Relaxed surfaces of BaPtSi (P213)

Miller indices refer to the conventional cell with roughly a = 6.6 Å. A slab's termination, or an adsorbate's site, needn't be the most stable one. Unless it was free, the lattice is the bulk crystal's, which may come from another functional.

A (110) slab with Ba2 beyond the crystal's formula (10 Ba, 8 Pt and 8 Si atoms), relaxed in r2SCAN:
26
Lattice="6.6774 0 0 0 9.4433 0 0 0 25.4614" pbc="T T F"
Ba 4.327 7.133 8.051
Ba 0.917 4.732 8.259
Ba 2.371 1.059 9.179
Si 4.419 3.883 9.222
Pt 0.572 7.916 9.345
Si 5.619 0.042 10.036
Pt 6.056 2.381 10.062
Si 2.35 7.066 10.617
Pt 2.697 4.709 10.65
Pt 3.956 8.585 11.524
Si 1.011 3.241 11.571
Ba 5.784 5.998 11.612
Ba 4.239 2.359 12.625
Ba 0.9 0.001 12.836
Ba 2.445 5.806 13.85
Pt 0.617 3.219 13.937
Si 4.35 8.563 13.89
Si 5.689 4.738 14.845
Pt 6.036 7.095 14.811
Si 2.281 2.319 15.426
Pt 2.718 9.423 15.4
Pt 3.911 3.889 16.117
Si 1.08 7.921 16.239
Ba 5.71 1.302 16.282
Ba 4.255 7.072 17.202
Ba 0.988 4.671 17.411

A (110) slab with Ba4 beyond the crystal's formula (12 Ba, 8 Pt and 8 Si atoms), relaxed in r2SCAN:
28
Lattice="6.6774 0 0 0 9.4433 0 0 0 27.6042" pbc="T T F"
Ba 5.693 1.458 8.129
Ba 4.305 7.06 9.11
Ba 1.012 4.866 9.289
Si 4.441 3.884 10.225
Ba 2.411 1.07 10.363
Pt 0.546 7.975 10.362
Si 5.57 0.02 11.143
Pt 6.073 2.371 11.125
Pt 2.717 4.716 11.691
Si 2.312 7.082 11.675
Si 1.044 3.267 12.626
Pt 3.936 8.55 12.631
Ba 5.783 5.974 12.663
Ba 4.223 2.354 13.698
Ba 0.885 0.007 13.906
Ba 2.445 5.83 14.941
Pt 0.597 3.254 14.973
Si 4.382 8.537 14.979
Si 5.651 4.722 15.929
Pt 6.055 7.088 15.913
Si 2.232 2.341 16.462
Pt 2.734 9.433 16.479
Ba 5.75 1.29 17.241
Pt 3.885 3.829 17.242
Si 1.103 7.92 17.379
Ba 4.35 6.938 18.315
Ba 0.966 4.744 18.494
Ba 2.354 0.903 19.475

A (110) slab with Ba10Si2 beyond the crystal's formula (24 Ba, 14 Pt and 16 Si atoms), relaxed in r2SCAN:
54
Lattice="6.6774 0 0 0 18.8867 0 0 0 27.6042" pbc="T T F"
Ba 5.808 1.365 8.114
Ba 5.274 11.173 8.06
Ba 4.261 16.497 9.107
Ba 4.434 7.084 9.186
Ba 1.155 4.752 9.279
Ba 0.996 14.281 9.309
Si 4.568 3.869 10.213
Si 4.312 13.346 10.256
Pt 0.587 17.405 10.326
Ba 2.501 1.046 10.361
Ba 2.163 10.342 10.407
Pt 6.163 2.325 11.115
Si 5.427 9.57 11.067
Pt 5.98 11.884 11.136
Si 5.628 18.872 11.154
Pt 2.82 4.66 11.677
Si 2.401 6.997 11.711
Si 2.316 16.547 11.71
Pt 2.644 14.175 11.753
Si 1.117 3.245 12.61
Pt 3.925 8.564 12.6
Pt 3.983 17.988 12.648
Ba 5.877 5.965 12.656
Si 0.982 12.696 12.657
Ba 5.799 15.428 12.66
Ba 4.283 2.354 13.686
Ba 4.131 11.827 13.724
Ba 0.944 0.007 13.918
Ba 0.793 9.42 13.881
Ba 2.46 5.82 14.944
Si 4.32 8.551 14.947
Ba 2.539 15.282 14.948
Pt 0.644 3.259 14.956
Pt 0.586 12.684 15.004
Si 4.456 18.002 14.994
Si 5.655 4.701 15.894
Pt 5.983 7.072 15.851
Si 5.74 14.251 15.893
Pt 6.159 16.588 15.927
Pt 2.824 0.036 16.489
Si 2.289 2.375 16.45
Pt 2.641 9.364 16.468
Si 2.088 11.677 16.537
Ba 5.84 1.315 17.243
Ba 5.502 10.906 17.197
Pt 3.926 3.843 17.278
Si 0.974 7.901 17.348
Si 1.23 17.379 17.391
Ba 4.335 6.966 18.295
Ba 4.494 16.496 18.325
Ba 1.095 14.163 18.418
Ba 0.923 4.751 18.497
Ba 2.47 0.996 19.49
Ba 1.935 10.075 19.545

A (110) slab (12 Ba, 12 Pt and 12 Si atoms), relaxed in r2SCAN:
36
Lattice="6.6774 0 0 0 9.4433 0 0 0 29.7469" pbc="T T F"
Ba 0.873 0.351 8.053
Ba 2.419 5.677 8.853
Si 4.345 8.481 9.015
Pt 0.569 3.26 9.43
Pt 6.076 7.143 9.806
Si 5.567 4.853 9.893
Si 2.485 2.33 10.374
Pt 2.71 9.407 10.411
Ba 5.716 1.288 11.337
Si 1.009 7.987 11.318
Pt 3.972 3.883 11.353
Ba 4.255 7.093 12.425
Ba 0.929 4.746 12.617
Ba 2.435 1.068 13.683
Si 4.373 3.804 13.707
Pt 0.641 7.98 13.683
Si 5.661 0.001 14.604
Pt 6.06 2.368 14.583
Si 2.322 7.081 15.143
Pt 2.721 4.715 15.164
Si 1.034 3.279 16.04
Ba 5.774 6.014 16.064
Pt 3.98 8.546 16.064
Ba 4.268 2.336 17.13
Ba 0.917 9.433 17.322
Pt 0.633 3.2 18.394
Ba 2.378 5.795 18.41
Si 4.348 8.538 18.429
Pt 6.048 7.119 19.336
Si 5.824 4.753 19.373
Si 2.228 2.23 19.854
Pt 2.737 9.383 19.941
Pt 3.907 3.823 20.317
Si 1.007 8.045 20.732
Ba 5.758 1.406 20.894
Ba 4.212 6.731 21.694

A (110) slab with Ba8Pt2 beyond the crystal's formula (24 Ba, 18 Pt and 16 Si atoms), relaxed in r2SCAN:
58
Lattice="6.6774 0 0 0 18.8867 0 0 0 27.6042" pbc="T T F"
Ba 5.862 1.554 8.029
Ba 5.721 10.846 8.118
Pt 3.499 3.413 8.335
Ba 4.24 6.978 9.071
Ba 4.323 16.486 9.085
Ba 0.945 4.887 9.3
Ba 1.027 14.283 9.262
Si 4.463 13.304 10.205
Ba 2.425 1.086 10.311
Pt 0.572 17.408 10.306
Si 4.467 3.873 10.377
Pt 0.552 7.968 10.358
Ba 2.429 10.499 10.364
Si 5.604 0.016 11.098
Si 5.573 9.436 11.143
Pt 6.086 11.784 11.112
Pt 6.113 2.365 11.171
Si 2.326 16.517 11.626
Si 2.312 7.093 11.696
Pt 2.73 14.148 11.662
Pt 2.731 4.738 11.78
Pt 3.945 8.554 12.649
Si 1.054 12.7 12.603
Ba 5.798 15.411 12.626
Pt 3.956 17.989 12.57
Si 1.057 3.28 12.682
Ba 5.808 6 12.711
Ba 4.247 2.36 13.731
Ba 4.231 11.79 13.69
Ba 0.909 0.001 13.873
Ba 0.892 9.457 13.915
Ba 2.469 15.247 14.893
Si 4.396 17.968 14.922
Pt 0.617 3.259 15.034
Ba 2.46 5.837 14.978
Si 4.393 8.548 15.001
Pt 0.606 12.694 14.955
Pt 6.07 16.51 15.824
Pt 6.069 7.099 15.942
Si 5.65 14.155 15.909
Si 5.665 4.731 15.978
Pt 2.775 18.883 16.433
Si 2.265 2.344 16.506
Pt 2.747 9.463 16.492
Si 2.235 11.812 16.461
Ba 5.768 10.749 17.241
Pt 3.891 13.279 17.246
Si 1.128 17.375 17.227
Ba 5.764 1.275 17.293
Pt 3.91 3.839 17.298
Si 1.124 7.943 17.399
Ba 4.366 6.964 18.343
Ba 4.284 16.36 18.304
Ba 0.984 4.761 18.52
Ba 0.901 14.27 18.533
Pt 0.161 17.834 19.269
Ba 2.383 10.401 19.487
Ba 2.523 0.807 19.575

A (110) slab with Ba10Si6 beyond the crystal's formula (24 Ba, 14 Pt and 20 Si atoms), relaxed in r2SCAN:
58
Lattice="9.4433 0 0 0 13.3549 0 0 0 27.6042" pbc="T T F"
Ba 1.256 0.872 8.031
Ba 1.528 7.933 8.118
Si 8.083 12.245 8.071
Ba 7.075 2.28 9.061
Ba 7.03 9.189 9.081
Ba 4.785 5.655 9.242
Ba 4.821 12.31 9.183
Si 3.886 2.202 10.174
Ba 1.095 4.189 10.336
Si 7.824 6.143 10.287
Si 3.822 8.968 10.269
Ba 1.082 10.886 10.432
Pt 7.988 12.71 10.38
Pt 2.401 0.588 11.114
Pt 2.378 7.263 11.124
Si 0.019 7.75 11.083
Si 0.04 1.014 11.183
Pt 4.71 3.954 11.636
Si 7.083 4.337 11.69
Pt 4.714 10.654 11.716
Si 7.08 11.044 11.788
Ba 5.988 0.906 12.619
Pt 8.578 2.713 12.6
Si 3.261 5.603 12.591
Ba 5.935 7.578 12.649
Si 3.286 12.323 12.642
Pt 8.525 9.334 12.656
Ba 2.378 2.414 13.688
Ba 9.432 5.781 13.823
Ba 2.366 9.141 13.781
Ba 0.005 12.448 13.912
Ba 5.832 4.248 14.946
Pt 3.232 6.058 14.946
Si 8.544 2.316 14.958
Si 8.53 8.939 15.01
Ba 5.866 10.92 14.997
Pt 3.289 12.672 14.999
Si 4.747 1.031 15.824
Pt 7.115 0.647 15.895
Si 4.709 7.678 15.909
Pt 7.079 7.288 15.956
Si 2.338 4.369 16.389
Pt 9.427 3.949 16.461
Pt 9.421 10.584 16.504
Si 2.344 11.074 16.561
Ba 1.298 0.878 17.196
Pt 3.832 2.711 17.209
Ba 1.263 7.517 17.237
Si 7.922 5.543 17.412
Si 3.984 9.46 17.351
Si 7.994 12.313 17.355
Ba 6.991 2.318 18.413
Ba 7.034 8.977 18.362
Ba 4.733 5.629 18.527
Ba 4.786 12.533 18.542
Si 3.731 2.253 19.523
Ba 1.112 4.229 19.549
Ba 0.831 11.272 19.508
